Relaxed structures from a DFT study of atomic O adsorbed on Ge(100)-(2×1), with one OH and one H on each dimer, and every OH on the same side of the row

They can include metastable forms and reference structures, such as a clean host or a free molecule. Learned potentials proposed many of the starting structures, and made any amorphous part.

A slab (Ge56H24O5), relaxed in r2SCAN+rVV10 with the first 32 atoms held:
85
Lattice="11.3135 0 0 0 11.3135 0 0 0 28" pbc="T T F"
H 3.679 0.85 5.012
H 9.329 0.845 5
H 4.81 1.982 5.005
H 10.466 1.981 5.005
H 0.845 3.673 5
H 6.507 3.678 5.011
H 1.98 4.81 5.005
H 7.639 4.811 5.005
H 3.673 6.502 5
H 9.335 6.507 5.012
H 4.809 7.638 5.005
H 10.467 7.639 5.005
H 0.85 9.335 5.012
H 6.502 9.33 5
H 1.982 10.467 5.005
H 7.637 10.466 5.005
Ge 2.828 0 5.94
Ge 8.485 0 5.94
Ge 0 2.828 5.94
Ge 5.657 2.828 5.94
Ge 2.828 5.657 5.94
Ge 8.485 5.657 5.94
Ge 0 8.485 5.94
Ge 5.657 8.485 5.94
Ge 1.414 1.414 7.354
Ge 7.071 1.414 7.354
Ge 4.243 4.243 7.354
Ge 9.899 4.243 7.354
Ge 1.414 7.071 7.354
Ge 7.071 7.071 7.354
Ge 4.243 9.899 7.354
Ge 9.899 9.899 7.354
Ge 11.292 0.021 8.76
Ge 2.817 2.846 8.761
Ge 8.504 2.808 8.761
Ge 0.013 5.64 8.76
Ge 5.633 5.68 8.762
Ge 2.849 8.463 8.758
Ge 8.468 8.496 8.762
Ge 5.675 11.302 8.757
Ge 4.261 1.427 10.109
Ge 7.07 4.245 10.093
Ge 9.89 7.059 10.113
Ge 1.416 9.899 10.087
Ge 9.896 1.413 10.248
Ge 1.415 4.245 10.229
Ge 7.068 9.899 10.227
Ge 4.239 7.071 10.253
Ge 5.683 2.842 11.494
Ge 8.474 5.632 11.492
Ge 0.009 8.479 11.46
Ge 2.844 11.306 11.451
Ge 0.008 2.835 11.684
Ge 2.811 5.653 11.697
Ge 5.654 8.505 11.689
Ge 8.475 11.302 11.69
Ge 1.49 1.341 12.975
Ge 7.001 1.455 13.019
Ge 4.28 4.165 13.006
Ge 9.856 4.306 13.017
Ge 7.148 7.044 12.991
Ge 1.342 7.143 13.016
Ge 9.975 9.832 12.995
Ge 4.17 9.972 13.014
Ge 0.552 10.786 14.229
Ge 5.134 0.507 14.287
Ge 3.352 2.281 14.254
Ge 5.938 5.4 14.312
Ge 10.804 6.173 14.282
Ge 9.039 7.963 14.251
Ge 2.32 8.994 14.275
Ge 8.243 3.066 14.378
O 7.075 4.245 15.063
H 8.876 2.434 15.626
H 5.503 0.139 15.731
H 11.168 5.809 15.729
O 5.259 6.286 15.704
H 2.676 8.644 15.726
O 0.182 0.098 15.877
O 2.904 2.857 15.896
O 8.648 8.561 15.901
H 2.27 2.259 16.31
H 4.757 5.7 16.283
H 7.995 8 16.335
H 10.907 10.82 16.359

A slab (Ge56H24O5), relaxed in r2SCAN+rVV10 with the first 32 atoms held:
85
Lattice="11.3135 0 0 0 11.3135 0 0 0 28" pbc="T T F"
H 3.679 0.85 5.012
H 9.329 0.845 5
H 4.81 1.982 5.005
H 10.466 1.981 5.005
H 0.845 3.673 5
H 6.507 3.678 5.011
H 1.98 4.81 5.005
H 7.639 4.811 5.005
H 3.673 6.502 5
H 9.335 6.507 5.012
H 4.809 7.638 5.005
H 10.467 7.639 5.005
H 0.85 9.335 5.012
H 6.502 9.33 5
H 1.982 10.467 5.005
H 7.637 10.466 5.005
Ge 2.828 0 5.94
Ge 8.485 0 5.94
Ge 0 2.828 5.94
Ge 5.657 2.828 5.94
Ge 2.828 5.657 5.94
Ge 8.485 5.657 5.94
Ge 0 8.485 5.94
Ge 5.657 8.485 5.94
Ge 1.414 1.414 7.354
Ge 7.071 1.414 7.354
Ge 4.243 4.243 7.354
Ge 9.899 4.243 7.354
Ge 1.414 7.071 7.354
Ge 7.071 7.071 7.354
Ge 4.243 9.899 7.354
Ge 9.899 9.899 7.354
Ge 11.291 0.02 8.76
Ge 2.812 2.85 8.76
Ge 8.5 2.807 8.76
Ge 0.024 5.639 8.759
Ge 5.635 5.677 8.763
Ge 2.846 8.461 8.759
Ge 8.465 8.504 8.759
Ge 5.678 11.3 8.761
Ge 4.253 1.427 10.1
Ge 7.065 4.238 10.097
Ge 9.906 7.075 10.091
Ge 1.411 9.896 10.089
Ge 9.892 1.41 10.247
Ge 1.423 4.249 10.245
Ge 7.068 9.898 10.242
Ge 4.235 7.066 10.252
Ge 8.504 5.64 11.447
Ge 2.848 11.298 11.442
Ge 5.655 2.843 11.496
Ge 0 8.488 11.472
Ge 0.004 2.83 11.68
Ge 2.825 5.657 11.726
Ge 5.648 8.489 11.693
Ge 8.477 11.307 11.705
Ge 1.496 1.341 12.954
Ge 6.992 1.463 13.023
Ge 9.859 4.313 13.007
Ge 7.149 7.001 12.959
Ge 1.336 7.149 13.023
Ge 9.959 9.829 13.024
Ge 4.17 9.969 13.016
Ge 4.304 4.186 13.067
Ge 9.007 7.934 14.248
Ge 0.549 10.807 14.227
Ge 5.133 0.506 14.288
Ge 3.344 2.274 14.26
Ge 7.975 3.348 14.25
Ge 6.232 5.158 14.254
Ge 10.799 6.172 14.283
Ge 2.309 9.006 14.281
H 5.495 0.13 15.731
H 11.163 5.804 15.728
H 2.672 8.654 15.732
O 0.18 0.189 15.857
O 2.846 2.747 15.918
O 6.024 5.815 15.917
O 8.543 8.444 15.905
O 8.289 3.052 15.995
H 8.992 2.407 16.13
H 2.181 2.135 16.257
H 7.897 7.828 16.274
H 11.076 10.853 16.434
H 5.899 5.112 16.565
